Relaxed point defects in NiO2 (P-3m1)

Each is one defect in a periodic cell, named by the atoms that it adds and removes. Nearby atoms may have rearranged, and its site needn't be the most stable one. Unless it was free, the lattice is the bulk crystal's, which may come from another functional.

Bi in place of one Ni atom (BiNi23O48, atomic moments summing to 0.9 μB), loosely relaxed in r2SCAN+rVV10:
72
Lattice="-8.3156 -4.801 0 0 -9.6021 0 -5.5438 0 8.6697" pbc="T T T"
O -4.263 -10.429 0.84
O -6.906 -10.303 0.844
O -5.476 -8.075 0.839
O -4.062 -5.63 0.84
O -1.418 -5.502 0.845
O -2.849 -3.274 0.843
O -8.319 -8.018 0.921
O -2.795 -7.994 0.921
O -5.53 -3.194 0.924
Bi -8.32 -4.805 1.017
O -8.321 -12.316 1.146
O -6.508 -5.848 1.135
O -1.817 -1.046 1.135
O -9.673 -13.618 3.388
O -8.31 -11.181 3.422
O -5.54 -11.199 3.416
O -9.695 -8.798 3.405
O -6.918 -8.799 3.412
O -4.154 -8.802 3.414
O -8.308 -6.371 3.387
O -5.517 -6.407 3.428
O -2.767 -6.4 3.406
O -6.947 -4.01 3.393
O -4.154 -3.997 3.412
O -2.788 -1.612 3.426
Ni -9.694 -11.996 4.35
Ni -11.082 -9.6 4.351
Ni -8.309 -9.592 4.363
Ni -5.538 -9.599 4.365
Ni -9.701 -7.201 4.35
Ni -6.915 -7.198 4.355
Ni -4.145 -7.204 4.367
Ni -11.086 -4.807 4.353
Ni -8.31 -4.799 4.388
Ni -5.536 -4.802 4.357
Ni -6.929 -2.391 4.357
Ni -4.161 -2.401 4.371
O -11.07 -12.811 5.294
O -9.7 -10.402 5.3
O -6.924 -10.4 5.311
O -11.076 -8.003 5.305
O -8.306 -7.986 5.293
O -5.539 -8.001 5.313
O -9.702 -5.605 5.307
O -6.92 -5.6 5.311
O -4.15 -5.594 5.305
O -8.315 -3.192 5.309
O -5.555 -3.201 5.302
O -4.152 -0.793 5.313
O -11.12 -11.246 7.603
O -12.496 -8.759 7.602
O -9.658 -8.809 7.6
O -8.288 -6.444 7.602
O -9.752 -4.007 7.603
O -6.914 -3.96 7.604
O -8.334 -11.215 7.665
O -11.075 -6.412 7.662
O -5.545 -6.386 7.672
O -12.538 -13.637 7.947
O -6.874 -8.836 7.946
O -5.549 -1.531 7.946
Ni -11.092 -9.604 8.509
Ni -8.319 -4.803 8.511
Ni -9.738 -12.023 8.569
Ni -9.673 -7.222 8.566
Ni -5.547 -4.765 8.572
Ni -12.471 -11.945 8.663
Ni -8.375 -9.627 8.655
Ni -12.429 -7.238 8.654
Ni -6.94 -7.144 8.662
Ni -11.036 -4.827 8.655
Ni -6.983 -2.438 8.657
